Relaxed structures from a DFT study of SiH3(NMe2) adsorbed on 4H-SiC(0001), with one H on each top Si atom

They can include metastable forms and reference structures, such as a clean host or a free molecule. Learned potentials proposed many of the starting structures, and made any amorphous part.

A slab (C50H33NSi49), relaxed in r2SCAN+rVV10 with the first 36 atoms held:
133
Lattice="10.6518 0 0 -5.3259 9.2248 0 0 0 32" pbc="T T F"
H 0 0 5
H 5.326 0 5
H 2.663 1.537 5
H 7.989 1.537 5
H 0 3.075 5
H 5.326 3.075 5
H -2.663 4.612 5
H 2.663 4.612 5
H 0 6.15 5
H 5.326 6.15 5
H -2.663 7.687 5
H 2.663 7.687 5
C 0 0 6.098
C 5.326 0 6.098
C 2.663 1.537 6.098
C 7.989 1.537 6.098
C 0 3.075 6.098
C 5.326 3.075 6.098
C -2.663 4.612 6.098
C 2.663 4.612 6.098
C 0 6.15 6.098
C 5.326 6.15 6.098
C -2.663 7.687 6.098
C 2.663 7.687 6.098
Si 3.551 0 6.729
Si 8.877 0 6.729
Si 0.888 1.537 6.729
Si 6.213 1.537 6.729
Si -1.775 3.075 6.729
Si 3.551 3.075 6.729
Si 0.888 4.612 6.729
Si 6.213 4.612 6.729
Si -1.775 6.15 6.729
Si 3.551 6.15 6.729
Si -4.438 7.687 6.729
Si 0.888 7.687 6.729
C 3.551 0 8.617
C 8.877 0 8.617
C 0.888 1.537 8.617
C 6.214 1.537 8.617
C -1.775 3.075 8.617
C 3.551 3.075 8.617
C 0.888 4.612 8.617
C 6.214 4.612 8.617
C -1.775 6.15 8.617
C 3.551 6.15 8.617
C -4.438 7.687 8.617
C 0.888 7.687 8.617
Si 0 0 9.246
Si 5.326 0 9.246
Si 2.663 1.537 9.246
Si 7.989 1.537 9.246
Si 0 3.075 9.246
Si 5.326 3.075 9.246
Si -2.663 4.612 9.246
Si 2.663 4.612 9.246
Si 0 6.149 9.246
Si 5.326 6.15 9.246
Si -2.663 7.687 9.246
Si 2.663 7.687 9.246
C 0 -0.001 11.129
C 5.326 0 11.129
C 2.663 1.537 11.129
C 7.989 1.537 11.129
C 0 3.075 11.129
C 5.326 3.075 11.129
C -2.663 4.612 11.13
C 2.663 4.612 11.129
C 0 6.149 11.129
C 5.326 6.15 11.129
C -2.663 7.687 11.129
C 2.663 7.687 11.13
Si 1.775 0 11.763
Si 7.102 0 11.764
Si -0.887 1.537 11.763
Si 4.439 1.537 11.763
Si 1.775 3.075 11.764
Si 7.102 3.075 11.764
Si -0.887 4.612 11.764
Si 4.439 4.612 11.763
Si -3.55 6.149 11.764
Si 1.776 6.149 11.764
Si -0.887 7.687 11.764
Si 4.439 7.687 11.764
C 1.775 0 13.655
C 7.101 0 13.657
C -0.887 1.537 13.655
C 4.439 1.537 13.655
C 1.775 3.075 13.655
C 7.102 3.075 13.657
C -0.887 4.612 13.656
C 4.439 4.612 13.655
C -3.55 6.15 13.657
C 1.776 6.149 13.656
C -0.888 7.687 13.656
C 4.439 7.687 13.657
Si 0 0 14.271
Si 5.326 0 14.272
Si 2.663 1.538 14.27
Si 7.99 1.537 14.272
Si 0.001 3.074 14.275
Si 5.326 3.075 14.271
Si -2.662 4.612 14.274
Si 2.664 4.611 14.275
Si 0 6.149 14.273
Si 5.326 6.149 14.273
Si -2.663 7.688 14.272
Si 2.663 7.686 14.274
H 0.001 0.001 15.762
H 5.323 0.003 15.764
H 2.664 1.536 15.758
H 7.992 1.538 15.764
H 0.001 3.069 15.763
H 5.325 3.074 15.762
H -2.661 4.612 15.764
H 2.667 4.609 15.763
H 5.324 6.147 15.764
H -0.001 6.152 15.763
H -2.664 7.691 15.764
H 2.663 7.685 15.765
H 1.599 0.975 17.802
H 3.692 2.2 17.798
H -0.402 4.376 18.015
H 1.713 5.61 18.016
H 0.092 1.812 18.194
N 1.808 3.02 18.214
H 3.702 3.923 18.19
C 1.153 1.744 18.442
C 3.241 2.965 18.439
Si 0.961 4.47 18.595
H 1.242 1.401 19.484
H 3.499 2.72 19.481
H 0.809 4.728 20.061

A slab (C50H33NSi49), relaxed in r2SCAN+rVV10 with the first 36 atoms held:
133
Lattice="10.6518 0 0 -5.3259 9.2248 0 0 0 32" pbc="T T F"
H 0 0 5
H 5.326 0 5
H 2.663 1.537 5
H 7.989 1.537 5
H 0 3.075 5
H 5.326 3.075 5
H -2.663 4.612 5
H 2.663 4.612 5
H 0 6.15 5
H 5.326 6.15 5
H -2.663 7.687 5
H 2.663 7.687 5
C 0 0 6.098
C 5.326 0 6.098
C 2.663 1.537 6.098
C 7.989 1.537 6.098
C 0 3.075 6.098
C 5.326 3.075 6.098
C -2.663 4.612 6.098
C 2.663 4.612 6.098
C 0 6.15 6.098
C 5.326 6.15 6.098
C -2.663 7.687 6.098
C 2.663 7.687 6.098
Si 3.551 0 6.729
Si 8.877 0 6.729
Si 0.888 1.537 6.729
Si 6.213 1.537 6.729
Si -1.775 3.075 6.729
Si 3.551 3.075 6.729
Si 0.888 4.612 6.729
Si 6.213 4.612 6.729
Si -1.775 6.15 6.729
Si 3.551 6.15 6.729
Si -4.438 7.687 6.729
Si 0.888 7.687 6.729
C 3.551 0 8.617
C 8.877 0 8.617
C 0.888 1.537 8.617
C 6.213 1.537 8.617
C -1.775 3.075 8.617
C 3.551 3.075 8.617
C 0.888 4.612 8.617
C 6.214 4.612 8.617
C -1.775 6.15 8.617
C 3.551 6.15 8.617
C -4.438 7.687 8.617
C 0.888 7.687 8.617
Si 0 0 9.246
Si 5.326 0 9.246
Si 2.663 1.537 9.246
Si 7.989 1.537 9.246
Si 0 3.075 9.246
Si 5.326 3.075 9.246
Si -2.663 4.612 9.246
Si 2.663 4.612 9.246
Si 0 6.15 9.246
Si 5.326 6.15 9.246
Si -2.663 7.687 9.246
Si 2.663 7.687 9.246
C 0 0 11.129
C 5.326 0 11.129
C 2.663 1.538 11.129
C 7.989 1.537 11.129
C 0 3.075 11.129
C 5.326 3.075 11.129
C -2.663 4.612 11.129
C 2.663 4.612 11.13
C 0 6.15 11.129
C 5.326 6.15 11.129
C -2.663 7.687 11.13
C 2.663 7.687 11.129
Si 1.775 0 11.764
Si 7.101 0 11.764
Si -0.888 1.537 11.763
Si 4.438 1.537 11.763
Si 1.775 3.075 11.764
Si 7.101 3.075 11.763
Si -0.888 4.612 11.764
Si 4.438 4.612 11.764
Si -3.551 6.15 11.764
Si 1.775 6.15 11.764
Si -0.888 7.687 11.764
Si 4.438 7.687 11.764
C 1.776 0 13.657
C 7.101 -0.001 13.655
C -0.888 1.537 13.655
C 4.438 1.538 13.655
C 1.775 3.075 13.658
C 7.101 3.075 13.655
C -0.888 4.612 13.656
C 4.438 4.613 13.657
C -3.551 6.15 13.658
C 1.775 6.15 13.656
C -0.888 7.687 13.656
C 4.439 7.687 13.655
Si -0.001 0 14.271
Si 5.326 0.001 14.274
Si 2.664 1.537 14.273
Si 7.988 1.536 14.27
Si -0.001 3.074 14.272
Si 5.325 3.075 14.271
Si -2.663 4.611 14.272
Si 2.662 4.613 14.274
Si 0 6.15 14.273
Si 5.325 6.151 14.273
Si -2.662 7.687 14.274
Si 2.663 7.688 14.275
H 5.326 0.005 15.763
H 10.651 0 15.763
H 2.666 1.537 15.764
H 7.988 1.538 15.758
H -0.003 3.072 15.764
H 5.325 3.075 15.762
H 2.663 4.614 15.765
H 7.988 4.608 15.764
H -0.001 6.147 15.762
H 5.324 6.152 15.764
H -2.662 7.688 15.765
H 2.667 7.69 15.763
H 8.957 0.914 17.802
H 6.836 2.091 17.769
H 1.721 6.687 18.02
H -0.419 7.878 17.997
N 7.086 0.055 18.204
H 5.344 1.224 18.154
H 3.674 8.419 18.211
C 8.515 0.145 18.446
C 6.401 1.318 18.413
Si 0.941 7.815 18.588
H 8.755 0.406 19.488
H 6.471 1.674 19.452
H 0.784 7.56 20.053

A slab (C50H33NSi49), relaxed in r2SCAN+rVV10 with the first 36 atoms held:
133
Lattice="10.6518 0 0 -5.3259 9.2248 0 0 0 32" pbc="T T F"
H 0 0 5
H 5.326 0 5
H 2.663 1.537 5
H 7.989 1.537 5
H 0 3.075 5
H 5.326 3.075 5
H -2.663 4.612 5
H 2.663 4.612 5
H 0 6.15 5
H 5.326 6.15 5
H -2.663 7.687 5
H 2.663 7.687 5
C 0 0 6.098
C 5.326 0 6.098
C 2.663 1.537 6.098
C 7.989 1.537 6.098
C 0 3.075 6.098
C 5.326 3.075 6.098
C -2.663 4.612 6.098
C 2.663 4.612 6.098
C 0 6.15 6.098
C 5.326 6.15 6.098
C -2.663 7.687 6.098
C 2.663 7.687 6.098
Si 3.551 0 6.729
Si 8.877 0 6.729
Si 0.888 1.537 6.729
Si 6.213 1.537 6.729
Si -1.775 3.075 6.729
Si 3.551 3.075 6.729
Si 0.888 4.612 6.729
Si 6.213 4.612 6.729
Si -1.775 6.15 6.729
Si 3.551 6.15 6.729
Si -4.438 7.687 6.729
Si 0.888 7.687 6.729
C 3.551 0 8.617
C 8.877 0 8.617
C 0.888 1.537 8.617
C 6.214 1.537 8.617
C -1.775 3.075 8.617
C 3.551 3.075 8.617
C 0.888 4.612 8.617
C 6.214 4.612 8.617
C -1.775 6.15 8.617
C 3.551 6.15 8.617
C -4.438 7.687 8.617
C 0.888 7.687 8.617
Si 0 0 9.246
Si 5.326 0 9.246
Si 2.663 1.537 9.246
Si 7.989 1.537 9.246
Si 0 3.074 9.246
Si 5.326 3.075 9.246
Si -2.663 4.612 9.245
Si 2.663 4.612 9.246
Si 0 6.15 9.246
Si 5.326 6.15 9.246
Si -2.663 7.687 9.246
Si 2.663 7.687 9.246
C 0 -0.001 11.13
C 5.326 -0.001 11.129
C 2.663 1.537 11.129
C 7.989 1.537 11.129
C 0 3.074 11.129
C 5.326 3.075 11.129
C -2.663 4.612 11.129
C 2.663 4.612 11.129
C 0 6.15 11.129
C 5.326 6.15 11.129
C -2.663 7.687 11.13
C 2.663 7.687 11.13
Si 1.776 0 11.764
Si 7.101 0 11.764
Si -0.888 1.537 11.764
Si 4.439 1.537 11.763
Si 1.776 3.075 11.764
Si 7.101 3.074 11.763
Si -0.887 4.612 11.763
Si 4.439 4.612 11.764
Si -3.55 6.149 11.764
Si 1.775 6.149 11.765
Si -0.887 7.687 11.764
Si 4.439 7.687 11.765
C 1.776 0 13.657
C 7.102 0 13.657
C -0.888 1.537 13.657
C 4.439 1.536 13.654
C 1.776 3.074 13.656
C 7.102 3.074 13.653
C -0.887 4.612 13.654
C 4.438 4.612 13.655
C -3.55 6.149 13.656
C 1.775 6.149 13.658
C -0.887 7.687 13.657
C 4.439 7.686 13.658
Si 0 0 14.273
Si 5.326 0 14.273
Si 2.664 1.538 14.273
Si 7.988 1.539 14.273
Si 0.001 3.075 14.271
Si 5.327 3.075 14.271
Si -2.663 4.611 14.273
Si 2.664 4.612 14.274
Si -0.001 6.148 14.272
Si 5.327 6.148 14.274
Si -2.663 7.687 14.271
Si 2.663 7.687 14.274
H 0 0 15.764
H 5.326 0.001 15.764
H 2.666 1.538 15.764
H 7.986 1.54 15.763
H 0.001 3.075 15.762
H 5.328 3.073 15.758
H 2.664 4.611 15.764
H 7.985 4.606 15.759
H -0.004 6.146 15.764
H 5.327 6.146 15.764
H -2.663 7.689 15.763
H 2.663 7.688 15.765
H -1.571 3.769 17.734
H -2.68 5.944 17.719
H 4.495 4.164 18.112
H 5.617 1.988 18.174
H 6.287 6.066 18.238
H 8.193 2.344 18.287
N 7.086 4.126 18.273
C 7.234 5.561 18.434
C 8.336 3.412 18.456
Si 5.601 3.373 18.706
H -3.079 5.84 19.443
H -1.894 3.549 19.462
H 5.352 3.287 20.178
